Relaxed crystal structures

SiC (P3m1), relaxed in r2SCANh:
{"group": "P3m1", "cell": {"a": 3.073, "c": 25.131}, "sites": [["Si", "1a", 0, 0, 0], ["Si", "1a", 0, 0, 0.2001], ["Si", "1a", 0, 0, 0.4001], ["Si", "1a", 0, 0, 0.6002], ["Si", "1b", "1/3", "2/3", 0.1001], ["Si", "1b", "1/3", "2/3", 0.5002], ["Si", "1b", "1/3", "2/3", 0.8001], ["Si", "1c", "2/3", "1/3", 0.3001], ["Si", "1c", "2/3", "1/3", 0.7001], ["Si", "1c", "2/3", "1/3", 0.9001], ["C", "1a", 0, 0, 0.075], ["C", "1a", 0, 0, 0.275], ["C", "1a", 0, 0, 0.4751], ["C", "1a", 0, 0, 0.6752], ["C", "1b", "1/3", "2/3", 0.1753], ["C", "1b", "1/3", "2/3", 0.5754], ["C", "1b", "1/3", "2/3", 0.8753], ["C", "1c", "2/3", "1/3", 0.3753], ["C", "1c", "2/3", "1/3", 0.7751], ["C", "1c", "2/3", "1/3", 0.9751]]}

SiC (P6222), relaxed in r2SCANh:
{"group": "P6_222", "cell": {"a": 3.066, "c": 7.023}, "sites": [["Si", "3c", 0.5, 0, 0], ["C", "3d", 0.5, 0, 0.5]]}

SiC (Pa-3), relaxed in r2SCANh:
{"group": "Pa-3", "cell": {"a": 5.413}, "sites": [["Si", "8c", 0.1582, 0.1582, 0.1582], ["C", "8c", 0.351, 0.351, 0.351]]}

C (Ia-3), relaxed in r2SCANh:
{"group": "Ia-3", "cell": {"a": 4.456}, "sites": [["C", "16c", 0.0936, 0.0936, 0.0936]]}

Si2C (P43212), relaxed in r2SCANh:
{"group": "P4_32_12", "cell": {"a": 4.847, "c": 6.353}, "sites": [["C", "4a", 0.1137, 0.1137, 0], ["Si", "8b", 0.2248, 0.3623, 0.2204]]}

Si4C3 (I213), relaxed in r2SCANh:
{"group": "I2_13", "cell": {"a": 6.918}, "sites": [["Si", "8a", 0.0631, 0.0631, 0.0631], ["Si", "8a", 0.2617, 0.2617, 0.2617], ["C", "12b", 0.8685, 0, 0.25]]}

SiC (P63/mmc), relaxed in r2SCANh:
{"group": "P6_3/mmc", "cell": {"a": 3.073, "c": 10.63}, "sites": [["Si", "4f", "1/3", "2/3", 0.1379], ["C", "4e", 0, 0, 0.076]]}

SiC2 (P43212), relaxed in r2SCANh:
{"group": "P4_32_12", "cell": {"a": 4.442, "c": 5.016}, "sites": [["Si", "4a", 0.0511, 0.0511, 0], ["C", "8b", 0.1242, 0.3948, 0.2271]]}

SiC (P63mc), relaxed in r2SCANh:
{"group": "P6_3mc", "cell": {"a": 3.07, "c": 5.037}, "sites": [["Si", "2b", "1/3", "2/3", 0], ["C", "2b", "1/3", "2/3", 0.376]]}
